Relaxed surfaces of In2Ta3S6 (P-62m)

Miller indices refer to the conventional cell with roughly a = 5.8 Å, c = 8.0 Å. A slab's termination, or an adsorbate's site, needn't be the most stable one. Unless it was free, the lattice is the bulk crystal's, which may come from another functional.

A (0001) slab (8 In, 24 S and 12 Ta atoms), relaxed in r2SCAN+rVV10:
44
Lattice="5.781 0 0 0 10.013 0 0 0 30.5874" pbc="T T F"
In 0.841 1.84 7.801
In 0.841 8.173 7.801
S 1.851 0 9.804
S 4.708 1.68 9.808
S 1.844 3.369 9.835
S 4.722 5.006 9.818
S 1.844 6.644 9.835
S 4.708 8.333 9.808
Ta 3.779 0 11.36
Ta 0.868 1.676 11.371
Ta 3.775 3.342 11.37
Ta 0.833 5.006 11.379
Ta 3.775 6.671 11.37
Ta 0.868 8.337 11.371
S 1.838 0 12.91
S 4.729 1.662 12.924
S 1.836 3.339 12.924
S 4.712 5.006 12.947
S 1.836 6.674 12.924
S 4.729 8.351 12.924
In 2.8 1.674 15.263
In 5.69 3.332 15.324
In 5.69 6.681 15.324
In 2.8 8.339 15.263
S 1.821 0 17.64
S 4.727 1.667 17.663
S 1.838 3.344 17.664
S 4.728 5.006 17.678
S 1.838 6.669 17.664
S 4.727 8.346 17.663
Ta 3.724 0 19.208
Ta 0.885 1.664 19.218
Ta 3.758 3.331 19.217
Ta 0.888 5.006 19.228
Ta 3.758 6.682 19.217
Ta 0.885 8.349 19.218
S 1.832 0 20.77
S 4.734 1.637 20.752
S 1.818 3.326 20.779
S 4.742 5.006 20.783
S 1.818 6.687 20.779
S 4.734 8.376 20.752
In 3.731 3.167 22.787
In 3.731 6.846 22.787

A (0001) slab (4 In, 12 S and 6 Ta atoms), relaxed in r2SCAN+rVV10 with the first 8 atoms held:
22
Lattice="5.781 0 0 -2.8905 5.0065 0 0 0 28.2217" pbc="T T F"
Ta 3.84 0 11.372
Ta 0.97 1.681 11.372
Ta -1.92 3.326 11.372
S 1.919 0 12.928
S -0.959 1.662 12.928
S 1.931 3.345 12.928
In 2.89 1.669 15.294
In 0 3.338 15.294
In 2.89 1.669 7.551
In 0 3.338 7.551
S 1.927 0 9.801
S -0.964 1.669 9.801
S 1.927 3.338 9.801
S 1.922 0 17.619
S -0.961 1.665 17.619
S 1.929 3.342 17.619
Ta 3.852 0 19.192
Ta 0.964 1.67 19.192
Ta -1.926 3.336 19.192
S 1.928 0 20.718
S -0.964 1.67 20.718
S 1.926 3.337 20.718
